Relaxed structures from a DFT study of an adlayer of chd on Al-terminated RuAl(100)

They can include metastable forms and reference structures, such as a clean host or a free molecule. Learned potentials proposed many of the starting structures, and made any amorphous part.

A slab (Al48C18H24Ru36), relaxed in rev-vdW-DF2 with the first 48 atoms held:
126
Lattice="10.7907 0 0 -4.1503 9.9606 0 0 0 27.5" pbc="T T F"
Al 0 0 6
Al 4.15 0.83 6
Al 8.3 1.66 6
Al 1.66 2.49 6
Al 5.81 3.32 6
Al -0.83 4.15 6
Al 3.32 4.98 6
Al 7.471 5.81 6
Al 0.83 6.64 6
Al 4.98 7.471 6
Al -1.66 8.3 6
Al 2.49 9.131 6
Ru 2.075 0.415 7.496
Ru 6.225 1.245 7.496
Ru -0.415 2.075 7.496
Ru 3.735 2.905 7.496
Ru 7.886 3.735 7.496
Ru 1.245 4.565 7.496
Ru 5.395 5.395 7.496
Ru -1.245 6.225 7.496
Ru 2.905 7.056 7.496
Ru 7.055 7.886 7.496
Ru 0.415 8.716 7.496
Ru 4.565 9.546 7.496
Al 0 0 8.993
Al 4.15 0.83 8.993
Al 8.3 1.66 8.993
Al 1.66 2.49 8.993
Al 5.81 3.32 8.993
Al -0.83 4.15 8.993
Al 3.32 4.98 8.993
Al 7.471 5.81 8.993
Al 0.83 6.64 8.993
Al 4.98 7.471 8.993
Al -1.66 8.3 8.993
Al 2.49 9.131 8.993
Ru 2.075 0.415 10.489
Ru 6.225 1.245 10.489
Ru -0.415 2.075 10.489
Ru 3.735 2.905 10.489
Ru 7.886 3.735 10.489
Ru 1.245 4.565 10.489
Ru 5.395 5.395 10.489
Ru -1.245 6.225 10.489
Ru 2.905 7.056 10.489
Ru 7.055 7.886 10.489
Ru 0.415 8.716 10.489
Ru 4.565 9.546 10.489
Al 0.014 0.026 11.975
Al 4.141 0.828 11.984
Al 8.302 1.665 11.987
Al 1.648 2.458 11.991
Al 5.825 3.344 11.977
Al -0.838 4.153 11.981
Al 3.327 4.984 11.988
Al 7.464 5.779 11.991
Al 0.843 6.666 11.977
Al 4.971 7.471 11.98
Al -1.653 8.302 11.992
Al 2.476 9.101 11.99
Ru 6.224 1.236 13.455
Ru -0.467 2.109 13.542
Ru 3.722 2.898 13.511
Ru 1.246 4.556 13.452
Ru 5.359 5.421 13.541
Ru -1.252 6.218 13.513
Ru 7.053 7.877 13.451
Ru 4.553 9.543 13.505
Ru 2.129 0.399 13.585
Ru 7.952 3.722 13.588
Ru 2.959 7.046 13.572
Ru 0.372 8.741 13.557
Al 0.004 0.011 14.712
Al 5.823 3.328 14.715
Al 0.835 6.644 14.722
Al 1.632 2.493 14.851
Al 7.461 5.814 14.854
Al 2.481 9.139 14.86
Al 4.23 0.869 15.019
Al 8.215 1.625 15.037
Al 3.251 4.945 14.998
Al 5.058 7.506 15.008
Al -1.749 8.257 15.037
Al -0.727 4.199 15.068
H 5.305 3.046 16.697
H 1.436 6.48 16.706
H 6.185 9.635 16.703
C 7.799 1.224 17.047
C -2.164 7.799 17.035
C 4.843 0.92 17.082
C 0.892 2.939 17.084
C 2.223 3.31 17.139
C -0.187 3.963 17.093
C 2.693 4.694 17.056
C 7.948 6.473 17.076
C 5.672 7.52 17.075
C 2.981 9.857 17.109
H 0.643 1.883 17.244
H -2.257 5.564 17.242
C 6.572 6.375 17.162
C 1.606 9.745 17.185
H 2.966 2.523 17.269
H 6.127 5.384 17.309
H 1.169 8.753 17.346
H 3.577 8.959 17.287
H 8.799 1.148 17.507
C 5.468 2.264 17.493
C 1.652 5.724 17.515
H -1.155 7.703 17.477
C 6.314 8.851 17.502
H 3.914 0.703 17.634
H -1.088 3.519 17.553
H 3.651 4.809 17.59
H 4.739 7.309 17.623
H 7.375 3.254 17.765
H -2.558 9.803 17.836
C 6.962 2.235 17.856
C -2.989 8.787 17.883
C 0.319 5.127 17.979
H -0.423 5.932 18.069
H 4.909 2.697 18.341
H 2.073 6.361 18.314
H 5.746 9.291 18.339
H 7.037 1.964 18.927
H -2.929 8.472 18.943
H 0.469 4.732 19.003

A slab (Al48C24H32Ru36), relaxed in rev-vdW-DF2 with the first 48 atoms held:
140
Lattice="10.7907 0 0 -4.1503 9.9606 0 0 0 27.5" pbc="T T F"
Al 0 0 6
Al 4.15 0.83 6
Al 8.3 1.66 6
Al 1.66 2.49 6
Al 5.81 3.32 6
Al -0.83 4.15 6
Al 3.32 4.98 6
Al 7.471 5.81 6
Al 0.83 6.64 6
Al 4.98 7.471 6
Al -1.66 8.3 6
Al 2.49 9.131 6
Ru 2.075 0.415 7.496
Ru 6.225 1.245 7.496
Ru -0.415 2.075 7.496
Ru 3.735 2.905 7.496
Ru 7.886 3.735 7.496
Ru 1.245 4.565 7.496
Ru 5.395 5.395 7.496
Ru -1.245 6.225 7.496
Ru 2.905 7.056 7.496
Ru 7.055 7.886 7.496
Ru 0.415 8.716 7.496
Ru 4.565 9.546 7.496
Al 0 0 8.993
Al 4.15 0.83 8.993
Al 8.3 1.66 8.993
Al 1.66 2.49 8.993
Al 5.81 3.32 8.993
Al -0.83 4.15 8.993
Al 3.32 4.98 8.993
Al 7.471 5.81 8.993
Al 0.83 6.64 8.993
Al 4.98 7.471 8.993
Al -1.66 8.3 8.993
Al 2.49 9.131 8.993
Ru 2.075 0.415 10.489
Ru 6.225 1.245 10.489
Ru -0.415 2.075 10.489
Ru 3.735 2.905 10.489
Ru 7.886 3.735 10.489
Ru 1.245 4.565 10.489
Ru 5.395 5.395 10.489
Ru -1.245 6.225 10.489
Ru 2.905 7.056 10.489
Ru 7.055 7.886 10.489
Ru 0.415 8.716 10.489
Ru 4.565 9.546 10.489
Al 0.008 0.012 11.963
Al 4.155 0.815 11.992
Al 8.286 1.663 11.97
Al 1.653 2.489 11.98
Al 5.806 3.31 12.011
Al -0.853 4.174 11.997
Al 3.315 4.978 11.973
Al 7.502 5.796 11.987
Al 0.841 6.65 12.007
Al 4.981 7.468 11.971
Al -1.644 8.304 11.996
Al 2.466 9.119 11.992
Ru 7.071 7.888 13.435
Ru 6.213 1.207 13.506
Ru -0.418 2.103 13.45
Ru 3.689 2.879 13.486
Ru 1.207 4.563 13.521
Ru 5.416 5.404 13.499
Ru 2.935 7.069 13.496
Ru 4.534 9.513 13.511
Ru 2.121 0.44 13.559
Ru 7.87 3.741 13.554
Ru -1.186 6.24 13.565
Ru 0.387 8.702 13.555
Al 0.001 0.009 14.711
Al 3.322 4.976 14.735
Al 8.298 1.646 14.755
Al 7.498 5.853 14.864
Al 4.219 0.845 15.043
Al 1.561 2.456 15.047
Al 5.763 3.314 14.968
Al 5.063 7.478 14.978
Al -1.719 8.319 15.022
Al 2.485 9.06 15.038
Al -0.867 4.139 15.057
Al 0.905 6.645 15.081
H 6.093 9.723 16.579
H 3.351 2.11 16.761
H 9.68 2.454 16.841
H 1.578 3.91 16.772
C 4.369 1.703 16.931
C 5.346 2.892 16.909
C -0.518 3.403 16.936
C 0.971 2.994 16.962
C 1.418 7.072 17.039
C 5.741 7.561 16.973
C -2.132 8.003 17.028
C 1.972 8.507 16.993
H 1.128 9.221 17
H 3.297 5.96 17.094
C 6.706 6.461 17.093
C -2.716 6.655 17.077
H -2.055 5.801 17.222
H 7.137 1.737 17.254
H 6.314 5.452 17.269
H 4.846 3.777 17.364
C 6.283 8.934 17.375
H 4.826 7.336 17.535
H -1.129 7.989 17.484
H 0.486 7.06 17.638
H 1.473 0.067 17.681
C 6.593 2.586 17.73
H 7.292 3.435 17.707
C 2.394 6.122 17.735
C -3.032 8.992 17.781
H 1.942 5.135 17.879
C 2.867 8.884 18.099
H 3.212 9.922 18.126
C 4.347 0.95 18.202
H 5.657 9.353 18.181
H 3.594 0.162 18.31
C 1.403 2.454 18.274
C -0.925 4 18.294
H 8.823 4.346 18.305
H 2.435 2.126 18.393
H -0.296 4.883 18.516
H -2.975 8.754 18.861
C 2.87 6.613 19.111
C 3.264 8.056 19.085
C 5.168 1.188 19.242
C 6.267 2.205 19.181
H 9.267 2.181 19.314
C 0.624 2.385 19.37
C -0.752 2.97 19.414
H 3.711 5.985 19.462
H 7.165 1.818 19.695
H 5.982 3.118 19.741
H 2.06 6.449 19.849
H 3.899 8.437 19.892
H 5.066 0.596 20.156
H 1.029 1.937 20.283
H -0.933 3.438 20.398

A slab (Al48C24H32Ru36), relaxed in rev-vdW-DF2 with the first 48 atoms held:
140
Lattice="10.7907 0 0 -4.1503 9.9606 0 0 0 27.5" pbc="T T F"
Al 0 0 6
Al 4.15 0.83 6
Al 8.3 1.66 6
Al 1.66 2.49 6
Al 5.81 3.32 6
Al -0.83 4.15 6
Al 3.32 4.98 6
Al 7.471 5.81 6
Al 0.83 6.64 6
Al 4.98 7.471 6
Al -1.66 8.3 6
Al 2.49 9.131 6
Ru 2.075 0.415 7.496
Ru 6.225 1.245 7.496
Ru -0.415 2.075 7.496
Ru 3.735 2.905 7.496
Ru 7.886 3.735 7.496
Ru 1.245 4.565 7.496
Ru 5.395 5.395 7.496
Ru -1.245 6.225 7.496
Ru 2.905 7.056 7.496
Ru 7.055 7.886 7.496
Ru 0.415 8.716 7.496
Ru 4.565 9.546 7.496
Al 0 0 8.993
Al 4.15 0.83 8.993
Al 8.3 1.66 8.993
Al 1.66 2.49 8.993
Al 5.81 3.32 8.993
Al -0.83 4.15 8.993
Al 3.32 4.98 8.993
Al 7.471 5.81 8.993
Al 0.83 6.64 8.993
Al 4.98 7.471 8.993
Al -1.66 8.3 8.993
Al 2.49 9.131 8.993
Ru 2.075 0.415 10.489
Ru 6.225 1.245 10.489
Ru -0.415 2.075 10.489
Ru 3.735 2.905 10.489
Ru 7.886 3.735 10.489
Ru 1.245 4.565 10.489
Ru 5.395 5.395 10.489
Ru -1.245 6.225 10.489
Ru 2.905 7.056 10.489
Ru 7.055 7.886 10.489
Ru 0.415 8.716 10.489
Ru 4.565 9.546 10.489
Al 10.775 0.017 11.989
Al 4.174 0.832 11.968
Al 8.321 1.66 11.988
Al 1.65 2.491 11.995
Al 5.828 3.316 11.99
Al -0.828 4.161 12.002
Al 3.297 4.984 11.967
Al 7.477 5.786 11.993
Al 0.822 6.623 12.007
Al 4.971 7.479 11.966
Al -1.651 8.295 11.977
Al 2.477 9.136 12.001
Ru 2.076 0.412 13.44
Ru 5.388 5.38 13.444
Ru 6.274 1.282 13.502
Ru 3.751 2.919 13.526
Ru 7.939 3.7 13.543
Ru 1.229 4.519 13.516
Ru -1.281 6.249 13.518
Ru 2.879 7.075 13.528
Ru 7.073 7.873 13.492
Ru 0.407 8.689 13.53
Ru 4.555 9.558 13.499
Ru -0.442 2.107 13.594
Al 4.176 0.82 14.723
Al 3.315 4.997 14.777
Al 4.976 7.455 14.754
Al -4.124 9.944 14.858
Al 1.702 2.408 14.991
Al 5.849 3.36 15.025
Al 7.422 5.785 14.961
Al 0.814 6.627 14.98
Al -1.675 8.367 15.02
Al 2.463 9.143 15.018
Al 8.288 1.606 15.127
Al -0.788 4.219 15.087
H 3.949 1.231 16.672
H 5.91 0.555 16.916
C 6.314 3.936 16.937
H 2.206 4.643 16.901
C 6.791 5.426 16.867
H -1.486 5.67 16.871
C 0.612 6.099 16.916
C 2.637 9.827 16.937
H 4.744 9.934 16.851
C 8.074 0.716 16.983
C 1.83 1.777 17.037
C -0.548 5.099 16.978
H 5.586 7.358 16.954
C -2.133 8.776 17.003
C -3.434 9.502 17.04
C 0.669 0.923 17.134
H 7.216 3.342 17.166
H -0.296 1.408 17.293
H 6.447 8.955 17.298
C 3.135 1.098 17.449
C 5.766 6.362 17.411
C 1.881 5.514 17.523
H 2.71 6.239 17.49
H 0.326 6.992 17.506
H -2.271 7.777 17.456
H 1.646 2.72 17.57
H 4.248 3.721 17.648
H 7.658 5.519 17.552
H -0.115 9.128 17.791
C -1.116 9.579 17.832
C 5.28 3.682 18.044
H 1.71 8.187 18.12
C 2.496 8.947 18.132
C -0.615 4.351 18.243
H 3.584 1.649 18.288
C 8.256 1.287 18.399
H 9.108 1.975 18.475
H 5.419 2.667 18.453
H -1.558 3.846 18.467
C 5.114 6.074 18.551
H 7.359 1.867 18.676
H -1.429 9.537 18.894
C 1.692 5.006 18.963
H 4.394 6.77 18.985
C 0.378 4.303 19.153
H 2.526 4.337 19.246
C 5.366 4.735 19.172
C 3.261 9.043 19.234
H 5.313 9.698 19.345
C 8.44 0.157 19.421
H 6.379 4.696 19.617
H 1.761 5.863 19.662
H 4.651 4.521 19.981
H 0.231 3.751 20.087
H 3.101 8.343 20.061
H 8.369 0.561 20.447

A slab (Al48C24H32Ru36), relaxed in rev-vdW-DF2 with the first 48 atoms held:
140
Lattice="10.7907 0 0 -4.1503 9.9606 0 0 0 27.5" pbc="T T F"
Al 0 0 6
Al 4.15 0.83 6
Al 8.3 1.66 6
Al 1.66 2.49 6
Al 5.81 3.32 6
Al -0.83 4.15 6
Al 3.32 4.98 6
Al 7.471 5.81 6
Al 0.83 6.64 6
Al 4.98 7.471 6
Al -1.66 8.3 6
Al 2.49 9.131 6
Ru 2.075 0.415 7.496
Ru 6.225 1.245 7.496
Ru -0.415 2.075 7.496
Ru 3.735 2.905 7.496
Ru 7.886 3.735 7.496
Ru 1.245 4.565 7.496
Ru 5.395 5.395 7.496
Ru -1.245 6.225 7.496
Ru 2.905 7.056 7.496
Ru 7.055 7.886 7.496
Ru 0.415 8.716 7.496
Ru 4.565 9.546 7.496
Al 0 0 8.993
Al 4.15 0.83 8.993
Al 8.3 1.66 8.993
Al 1.66 2.49 8.993
Al 5.81 3.32 8.993
Al -0.83 4.15 8.993
Al 3.32 4.98 8.993
Al 7.471 5.81 8.993
Al 0.83 6.64 8.993
Al 4.98 7.471 8.993
Al -1.66 8.3 8.993
Al 2.49 9.131 8.993
Ru 2.075 0.415 10.489
Ru 6.225 1.245 10.489
Ru -0.415 2.075 10.489
Ru 3.735 2.905 10.489
Ru 7.886 3.735 10.489
Ru 1.245 4.565 10.489
Ru 5.395 5.395 10.489
Ru -1.245 6.225 10.489
Ru 2.905 7.056 10.489
Ru 7.055 7.886 10.489
Ru 0.415 8.716 10.489
Ru 4.565 9.546 10.489
Al 10.781 0.014 11.985
Al 4.18 0.834 11.966
Al 8.316 1.68 11.995
Al 1.649 2.493 11.992
Al 5.831 3.312 11.992
Al -0.837 4.16 12.006
Al 3.299 4.982 11.967
Al 7.481 5.79 11.992
Al 0.814 6.618 12.009
Al 4.976 7.476 11.963
Al -1.647 8.288 11.979
Al 2.479 9.138 11.994
Ru 2.085 0.413 13.43
Ru 5.404 5.373 13.442
Ru 6.275 1.285 13.508
Ru 3.749 2.92 13.527
Ru 1.22 4.515 13.515
Ru -1.289 6.239 13.536
Ru 2.875 7.071 13.522
Ru 7.083 7.867 13.503
Ru 0.419 8.688 13.522
Ru 4.558 9.566 13.479
Ru -0.444 2.105 13.587
Ru 7.925 3.732 13.574
Al 4.182 0.82 14.724
Al 4.974 7.467 14.719
Al 3.31 4.994 14.762
Al -4.112 9.947 14.841
Al 1.689 2.404 14.99
Al 7.426 5.816 15.049
Al 0.806 6.614 14.99
Al -1.638 8.373 14.997
Al 2.467 9.144 14.997
Al 8.287 1.617 15.119
Al 5.835 3.345 15.053
Al -0.793 4.209 15.11
H 5.593 5.983 16.611
H 3.933 1.339 16.655
H 4.779 9.888 16.751
C 8.116 0.668 16.944
H 2.173 4.554 16.893
C 6.563 5.481 16.905
C 0.616 6.057 16.93
C 2.687 9.77 16.92
H 5.949 0.479 16.986
C 1.783 1.738 17.006
C 6.325 3.956 16.951
C -0.555 5.061 17.02
H -1.514 5.617 16.972
C -2.005 8.768 16.988
C -3.346 9.392 17.04
C 0.668 0.807 17.097
H 7.331 3.494 17.064
H 6.558 8.773 17.228
H -0.319 1.239 17.262
C 3.127 1.149 17.428
H 2.747 6.147 17.44
H -2.038 7.753 17.416
C 1.896 5.445 17.506
H 0.356 6.949 17.535
H 1.53 2.652 17.564
H 0 9.229 17.747
C -1.025 9.625 17.806
H 1.892 8.014 18.023
C 2.657 8.794 18.043
H 4.501 4.004 18.112
H 5.379 2.466 18.224
C 5.512 3.559 18.186
C 6.913 6.048 18.238
H 3.53 1.733 18.269
C -0.574 4.288 18.274
H 7.269 7.079 18.295
C 8.338 1.165 18.38
H 9.147 1.903 18.47
H -1.509 3.777 18.514
H 7.418 1.666 18.718
H -1.319 9.554 18.871
C 1.736 4.969 18.959
C 3.517 8.813 19.079
C 0.438 4.241 19.163
H 5.525 9.603 19.194
H 2.591 4.33 19.25
C 4.478 9.942 19.313
C 6.764 5.388 19.398
C 6.169 4.019 19.498
H 1.786 5.845 19.635
H 6.949 3.299 19.812
H 3.478 8.015 19.828
H 0.314 3.675 20.093
H 5.424 4.002 20.317
H 7.067 5.874 20.331
H 8.551 0.306 20.368

A slab (Al48C24H32Ru36), relaxed in rev-vdW-DF2 with the first 48 atoms held:
140
Lattice="10.7907 0 0 -4.1503 9.9606 0 0 0 27.5" pbc="T T F"
Al 0 0 6
Al 4.15 0.83 6
Al 8.3 1.66 6
Al 1.66 2.49 6
Al 5.81 3.32 6
Al -0.83 4.15 6
Al 3.32 4.98 6
Al 7.471 5.81 6
Al 0.83 6.64 6
Al 4.98 7.471 6
Al -1.66 8.3 6
Al 2.49 9.131 6
Ru 2.075 0.415 7.496
Ru 6.225 1.245 7.496
Ru -0.415 2.075 7.496
Ru 3.735 2.905 7.496
Ru 7.886 3.735 7.496
Ru 1.245 4.565 7.496
Ru 5.395 5.395 7.496
Ru -1.245 6.225 7.496
Ru 2.905 7.056 7.496
Ru 7.055 7.886 7.496
Ru 0.415 8.716 7.496
Ru 4.565 9.546 7.496
Al 0 0 8.993
Al 4.15 0.83 8.993
Al 8.3 1.66 8.993
Al 1.66 2.49 8.993
Al 5.81 3.32 8.993
Al -0.83 4.15 8.993
Al 3.32 4.98 8.993
Al 7.471 5.81 8.993
Al 0.83 6.64 8.993
Al 4.98 7.471 8.993
Al -1.66 8.3 8.993
Al 2.49 9.131 8.993
Ru 2.075 0.415 10.489
Ru 6.225 1.245 10.489
Ru -0.415 2.075 10.489
Ru 3.735 2.905 10.489
Ru 7.886 3.735 10.489
Ru 1.245 4.565 10.489
Ru 5.395 5.395 10.489
Ru -1.245 6.225 10.489
Ru 2.905 7.056 10.489
Ru 7.055 7.886 10.489
Ru 0.415 8.716 10.489
Ru 4.565 9.546 10.489
Al 4.172 0.827 11.964
Al 8.305 1.672 11.975
Al 1.668 2.488 11.976
Al 5.815 3.336 12.009
Al -0.829 4.161 11.992
Al 3.325 4.981 11.973
Al 7.466 5.819 11.991
Al 0.812 6.619 12.005
Al 4.977 7.469 11.99
Al -1.671 8.28 11.996
Al 2.481 9.143 11.993
Al 6.635 9.951 11.983
Ru 2.079 0.399 13.433
Ru 6.237 1.277 13.517
Ru -0.391 2.096 13.53
Ru 3.743 2.913 13.528
Ru 7.911 3.781 13.512
Ru 1.239 4.515 13.494
Ru 5.405 5.429 13.513
Ru -1.282 6.235 13.533
Ru 2.885 7.068 13.494
Ru 0.424 8.672 13.524
Ru 4.573 9.531 13.478
Ru 7.019 7.851 13.568
Al 4.155 0.805 14.735
Al 8.317 1.669 14.755
Al 3.314 4.994 14.764
Al -4.116 9.954 14.861
Al 1.693 2.39 14.993
Al 5.828 3.351 15.044
Al -0.778 4.177 15.047
Al 0.815 6.585 15.002
Al -1.649 8.346 14.975
Al 2.479 9.171 14.969
Al 7.453 5.8 15.078
Al 4.872 7.493 15.098
H 3.921 1.435 16.638
H 5.816 5.88 16.825
H 4.972 9.202 16.789
C 6.418 3.819 16.947
H 2.201 4.461 16.885
C 0.627 5.948 16.942
C 4.367 8.277 16.946
C 2.924 8.823 16.897
C 1.741 1.646 16.972
H 7.378 3.252 17.003
C -0.511 4.913 16.987
C 6.778 5.323 16.962
H -1.488 5.433 16.988
C -1.864 8.712 17.001
C 0.675 0.636 17.092
H 2.21 8.003 17.118
C -3.221 9.236 17.104
H -0.337 0.99 17.33
H 6.747 8.54 17.267
C 3.128 1.15 17.396
H -1.803 7.689 17.399
C 1.91 5.34 17.509
H 2.754 6.049 17.46
H 1.441 2.528 17.556
H 0.359 6.822 17.573
H 0.161 9.296 17.578
C -0.878 9.621 17.741
H 6.094 0.67 17.787
C 2.752 9.902 17.916
H 5.306 2.429 18.221
C 5.629 3.477 18.214
C -0.493 4.018 18.157
H 4.712 4.098 18.245
H 3.47 1.749 18.255
H -1.364 3.367 18.3
C 7.335 5.745 18.284
H 7.848 6.708 18.364
C 4.665 7.827 18.386
H 5.621 7.3 18.503
H 3.892 7.106 18.706
H -1.064 9.505 18.826
C 1.737 4.828 18.948
C 7.712 0.068 18.986
C 0.498 3.985 19.073
H 2.627 4.25 19.26
C 4.64 9.043 19.329
H 5.625 9.551 19.317
C 7.224 5.021 19.409
C 6.464 3.734 19.479
H 7.171 2.897 19.631
H 1.691 5.692 19.639
H 7.567 0.903 19.678
H 0.416 3.319 19.937
H 7.694 5.383 20.329
H 5.815 3.732 20.374
H 4.506 8.71 20.374

A slab (Al48C30H40Ru36), relaxed in rev-vdW-DF2 with the first 48 atoms held:
154
Lattice="10.7907 0 0 -4.1503 9.9606 0 0 0 27.5" pbc="T T F"
Al 0 0 6
Al 4.15 0.83 6
Al 8.3 1.66 6
Al 1.66 2.49 6
Al 5.81 3.32 6
Al -0.83 4.15 6
Al 3.32 4.98 6
Al 7.471 5.81 6
Al 0.83 6.64 6
Al 4.98 7.471 6
Al -1.66 8.3 6
Al 2.49 9.131 6
Ru 2.075 0.415 7.496
Ru 6.225 1.245 7.496
Ru -0.415 2.075 7.496
Ru 3.735 2.905 7.496
Ru 7.886 3.735 7.496
Ru 1.245 4.565 7.496
Ru 5.395 5.395 7.496
Ru -1.245 6.225 7.496
Ru 2.905 7.056 7.496
Ru 7.055 7.886 7.496
Ru 0.415 8.716 7.496
Ru 4.565 9.546 7.496
Al 0 0 8.993
Al 4.15 0.83 8.993
Al 8.3 1.66 8.993
Al 1.66 2.49 8.993
Al 5.81 3.32 8.993
Al -0.83 4.15 8.993
Al 3.32 4.98 8.993
Al 7.471 5.81 8.993
Al 0.83 6.64 8.993
Al 4.98 7.471 8.993
Al -1.66 8.3 8.993
Al 2.49 9.131 8.993
Ru 2.075 0.415 10.489
Ru 6.225 1.245 10.489
Ru -0.415 2.075 10.489
Ru 3.735 2.905 10.489
Ru 7.886 3.735 10.489
Ru 1.245 4.565 10.489
Ru 5.395 5.395 10.489
Ru -1.245 6.225 10.489
Ru 2.905 7.056 10.489
Ru 7.055 7.886 10.489
Ru 0.415 8.716 10.489
Ru 4.565 9.546 10.489
Al 0.019 0.027 11.966
Al 4.158 0.807 11.994
Al 8.286 1.67 11.98
Al 1.63 2.455 11.991
Al 5.814 3.334 12.008
Al -0.864 4.147 11.992
Al 3.328 4.994 11.963
Al 7.474 5.771 11.984
Al 0.853 6.67 11.981
Al 4.977 7.464 11.98
Al -1.627 8.318 11.994
Al 2.467 9.123 12.01
Ru 7.079 7.887 13.426
Ru 6.23 1.271 13.493
Ru -0.485 2.105 13.511
Ru 3.695 2.879 13.459
Ru 1.234 4.535 13.45
Ru 5.401 5.395 13.522
Ru -1.233 6.224 13.471
Ru 4.566 9.555 13.466
Ru 2.118 0.416 13.567
Ru 7.871 3.684 13.612
Ru 2.961 7.079 13.554
Ru 0.408 8.741 13.602
Al 0.007 0.012 14.728
Al 3.302 4.962 14.741
Al 7.494 5.81 14.821
Al 0.849 6.623 14.751
Al 4.21 0.865 15.017
Al 1.531 2.458 15.023
Al -0.792 4.215 15.047
Al 5.097 7.528 14.985
Al -1.704 8.252 15.042
Al 2.553 9.125 15.007
Al 8.238 1.638 15.095
Al 5.722 3.316 15.093
H 3.875 3.768 16.66
H 6.691 9.621 16.729
H 3.051 1.766 16.784
H 6.041 0.239 16.918
C 4.151 1.664 16.908
C 1.088 3.076 16.943
H 1.88 3.871 16.947
C 7.942 6.317 16.92
C 2.886 9.705 16.911
H 9.069 0.408 16.996
C 8.074 0.883 16.963
C 4.728 3.104 16.955
C -0.267 3.824 16.977
C 6.562 6.363 17.041
C -2.044 7.579 16.984
C 5.803 7.588 17.027
H 8.417 5.342 17.072
H 6.024 5.418 17.111
H -1.021 3.029 17.154
H -1.025 7.346 17.345
H 4.834 7.491 17.543
C 6.598 8.804 17.509
C -2.766 8.508 17.965
H 0.12 9.698 18.017
C 4.344 0.828 18.12
H 2.452 7.86 18.102
C 2.934 8.85 18.127
H -2.222 9.452 18.104
H 1.882 1.403 18.229
C 1.238 2.284 18.209
C -0.239 4.712 18.236
H 0.677 5.333 18.189
C 7.879 1.612 18.293
C 5.161 3.621 18.35
H -1.077 5.415 18.327
H 6.038 9.313 18.305
H 6.823 1.881 18.364
H 8.456 2.545 18.375
H 6.256 3.66 18.44
H 4.819 4.663 18.465
H -2.817 8.022 18.961
C 4.578 1.346 19.336
C 3.502 9.264 19.278
C 0.627 2.621 19.358
C 8.198 0.69 19.477
C -0.213 3.851 19.514
C 4.601 2.826 19.55
H 9.29 0.66 19.668
H 3.562 3.155 19.743
H -1.244 3.562 19.795
H 2.323 5.073 19.854
H 0.639 6.911 19.9
H 3.365 6.493 19.956
H 3.52 8.601 20.148
H 4.712 0.683 20.196
H 0.752 1.979 20.239
H 7.763 1.106 20.407
H 0.148 4.449 20.37
H 5.176 3.083 20.457
C 2.575 5.93 20.499
C 1.387 6.833 20.694
H 4.107 4.955 21.694
C 3.131 5.439 21.84
C 1.298 7.608 21.792
H 0.465 8.305 21.912
H 2.46 4.656 22.254
C 3.23 6.559 22.841
C 2.339 7.569 22.813
H 3.986 6.503 23.627
H 2.369 8.358 23.567
